Relaxed surfaces of TlNbO3 (P1)

Miller indices refer to the conventional cell with roughly a = 7.6 Å, b = 7.6 Å, c = 13.0 Å, alpha = 73.7°, beta = 73.5°, gamma = 60.1°. A slab's termination, or an adsorbate's site, needn't be the most stable one. Unless it was free, the lattice is the bulk crystal's, which may come from another functional.

A (010) slab (16 Nb, 48 O and 16 Tl atoms), relaxed in r2SCAN with the first 35 atoms held:
80
Lattice="7.5679 0 0 -3.7041 12.4723 0 0 0 28.5819" pbc="T T F"
Nb -0.003 2.228 11.898
O -1.887 10.468 11.901
Nb 3.801 2.333 12.148
Tl 1.887 8.438 12.168
O -1.832 6.51 12.344
Nb -1.832 8.531 12.264
O 1.95 2.528 12.615
O 4.314 4.12 12.604
O -0.437 4.058 12.718
Tl 3.483 11.266 13.21
O -0.437 8.614 13.546
O 4.337 8.597 13.554
Tl 2.051 5.095 13.665
Nb 5.88 5.111 13.705
Tl 0.065 11.388 13.688
O 4.316 1.566 13.832
O -0.44 1.488 13.861
O -0.443 6.094 14.721
O 4.325 6.052 14.787
O 1.945 7.624 14.779
O 5.707 3.639 15.048
Tl 1.936 1.673 15.205
Nb 5.854 1.685 15.252
Nb 3.741 7.796 15.393
Nb 0.006 7.979 15.516
O 1.93 12.196 15.541
O 3.345 9.761 15.927
O -1.84 8.235 15.961
O 0.558 9.734 15.969
Tl -1.962 10.935 16.435
O -0.455 1.803 16.679
O 4.286 1.909 16.708
Tl 0.807 4.524 16.807
Nb 2.082 10.809 16.914
Tl 4.515 4.56 17.044
O 2.121 3.459 7.742
Tl -0.34 2.343 7.825
O 4.517 1.606 7.985
O 0.09 7.049 8.235
O -2.102 8.729 8.258
Nb 2.969 2.175 8.705
O 1.753 0.695 8.921
Nb -0.135 8.636 8.933
O 1.931 9.047 8.857
Nb 3.862 9.135 9.163
O -0.552 10.743 9.416
Tl 1.658 5.13 9.613
O 4.159 10.863 9.577
Tl 1.778 12.309 9.682
O 0.351 3.047 10.265
O 3.457 3.106 10.272
Tl 5.589 4.939 10.277
Nb -1.696 11.867 10.384
O -0.454 8.244 10.701
O 4.202 8.297 10.751
O 3.336 0.448 11.241
O 0.545 0.422 11.458
O 5.697 1.943 11.519
O 0.523 7.113 17.132
O 3.305 7.263 17.176
O 3.491 11.787 17.87
O 0.556 11.773 18.035
O 1.956 0.899 18.083
Nb 3.957 1.158 18.34
O 2.144 9.522 18.4
Nb 0.089 1.064 18.637
Nb 2.144 7.499 18.844
Tl -1.374 6.889 18.85
O 5.673 1.401 19.092
O 0.388 3.087 19.057
O 2.052 5.48 19.152
O 3.328 2.639 19.589
O 0.548 7.906 19.796
Tl 4.336 10.112 19.822
Nb 1.875 3.777 19.973
O 3.462 7.794 20.018
Tl 0.654 10.224 20.315
O 0.342 0.561 20.358
Tl 6.705 2.301 21.665
O 1.385 3.74 21.666

A (001) slab (8 Nb, 24 O and 8 Tl atoms), relaxed in r2SCAN with the first 15 atoms held:
40
Lattice="7.5703 0 0 -3.7741 6.5597 0 0 0 27.1274" pbc="T T F"
O 3.679 2.724 11.314
Nb 5.648 3.322 11.542
Nb 1.849 3.123 11.666
Tl -0.144 6.497 11.686
Nb 3.553 6.505 11.688
O 6.07 1.343 11.994
O -0.115 3.767 12.02
O 1.323 1.351 12.092
O 3.677 5.985 13.54
O 5.082 3.505 13.592
O 2.268 3.618 13.553
Tl 5.046 0.976 14.649
Nb 3.717 4.276 14.693
Tl -0.131 4.39 14.657
Tl 1.184 1.202 14.857
O -0.465 2.348 7.235
Tl 3.984 2.196 8.129
O 1.871 1.017 8.26
Tl -2.334 5.26 8.42
Nb 0.274 1.927 8.761
Tl 1.417 5.564 8.915
O 7.187 0.31 9.628
O 1.372 3.264 9.722
O -1.4 2.893 9.8
O -2.479 5.167 11.172
O 2.242 5.178 11.325
O -2.395 5.36 15.79
O 2.292 5.354 15.835
O 3.651 2.885 15.885
Nb -1.985 5.51 17.625
Nb 1.947 5.566 17.64
O 5.052 0.866 17.675
O -0.114 5.104 17.682
O 2.227 0.872 17.764
O 2.235 3.769 18.244
O 5.072 3.78 18.219
O 3.688 6.104 18.19
Nb 3.657 2.254 18.257
Tl -0.049 2.304 18.895
O 3.695 1.947 19.937

A (102) slab (24 Nb, 72 O and 24 Tl atoms), relaxed in r2SCAN with the first 50 atoms held:
120
Lattice="7.5703 0 0 3.661 16.4608 0 0 0 29.267" pbc="T T F"
O 2.257 1.331 12
O 7.427 7.598 12.004
O 5.074 1.355 12.074
O 5.034 12.439 12.303
O 9.82 12.427 12.292
Tl 1.25 5.47 12.528
Tl 4.958 5.776 12.497
Nb 3.686 13.728 12.566
O 9.676 15.192 12.665
O 4.959 15.266 12.686
O 8.842 9.839 12.876
O 6.054 9.864 12.914
O 3.655 3.611 12.95
Tl 7.665 13.385 13.048
Nb 5.626 0.348 13.612
O 7.433 1.001 13.597
Tl 3.677 8.723 13.64
Nb 7.45 8.818 13.682
Nb 1.827 0.309 13.844
O 7.318 16.242 13.907
O 8.864 7.441 14.437
O 6.061 7.467 14.47
O 3.617 13.641 14.473
O 2.245 2.048 14.727
O 5.06 2.002 14.838
Tl 7.417 3.386 14.884
Nb 3.694 3.337 14.993
O 5.049 4.875 15.02
Tl 5.519 11.579 15.016
O 2.281 4.874 15.096
Tl 9.713 11.269 15.315
O 7.474 9.739 15.385
O 9.709 15.832 15.391
O 4.962 15.91 15.45
Nb 1.87 6.49 15.997
Nb 5.665 6.451 16.032
O 3.657 7.171 16.022
Nb 3.395 14.674 16.232
Tl 7.269 14.667 16.237
O 7.445 5.843 16.274
O 3.631 3.239 16.905
O 9.692 13.432 16.902
O 4.939 13.457 16.975
O 6.024 8.068 17.193
O 8.808 8.079 17.205
Tl 5.024 1.11 17.43
Tl 1.161 1.416 17.399
Nb 7.46 9.369 17.467
O 5.88 10.832 17.567
O 8.733 10.907 17.587
Tl 1.113 1.573 6.446
O 3.497 0.928 6.644
O 5.175 3.601 7.469
Tl 5.405 9.254 7.746
Tl 9.376 9.828 7.673
O 10.304 13.685 7.725
O 2.381 3.228 7.787
Nb 4.363 1.881 7.879
O 7.501 8.409 8.18
Tl 7.25 12.378 8.233
O 5.901 0.921 8.273
O 5.487 13.886 8.444
O 7.526 4.352 8.738
O 3.681 5.429 8.776
Nb 1.946 4.564 8.977
Nb 5.628 4.722 8.974
Nb 3.862 13.11 8.992
Tl 8.895 15.214 9.19
O 5.026 11.456 9.393
O 3.612 1.596 9.631
O 6.064 6.486 9.574
O 9.926 11.71 9.563
O 8.875 6.394 9.78
Nb 7.562 7.767 9.992
Tl 5.592 15.874 10.037
Tl 3.621 7.666 10.1
O 8.953 9.188 10.22
O 6.01 9.138 10.289
Tl 7.198 1.827 10.492
O 5.259 3.731 10.474
O 3.522 14.194 10.495
O 2.241 3.749 10.587
O 7.423 11.51 11.033
Nb 5.644 10.78 11.117
Nb 9.468 10.829 11.157
Nb 3.585 2.417 11.424
O 3.679 10.224 11.475
O 5.086 5.532 17.798
O 3.531 15.743 17.846
O 2.24 5.58 17.852
Tl 3.731 8.91 18.155
Nb 5.325 12.418 18.488
Nb 3.666 4.619 18.566
O 7.286 13.066 18.65
O 3.523 11.897 18.782
Nb 9.12 12.392 18.785
Tl 7.495 5.984 18.995
O 5.274 3.098 19.348
O 2.109 3.176 19.431
O 7.463 9.139 19.425
O 4.943 14.07 19.721
O 9.717 14.091 19.737
O 1.474 0.543 19.94
O 5.918 0.514 20.041
Nb 3.563 15.332 19.953
O 3.743 5.259 20.264
O 8.865 11.547 20.4
O 5.69 11.591 20.47
Nb 1.808 2.083 20.797
Nb 5.596 2.093 20.788
O 4.839 8.664 20.77
Nb 6.265 9.818 20.77
Tl 7.13 13.846 21.142
O 7.488 2.488 21.367
Tl 9.481 9.374 21.373
O 3.699 2.006 21.476
O 3.62 15.426 21.727
Tl 3.51 12.649 21.784
Tl 4.694 6.579 21.989
O 7.146 9.626 22.305
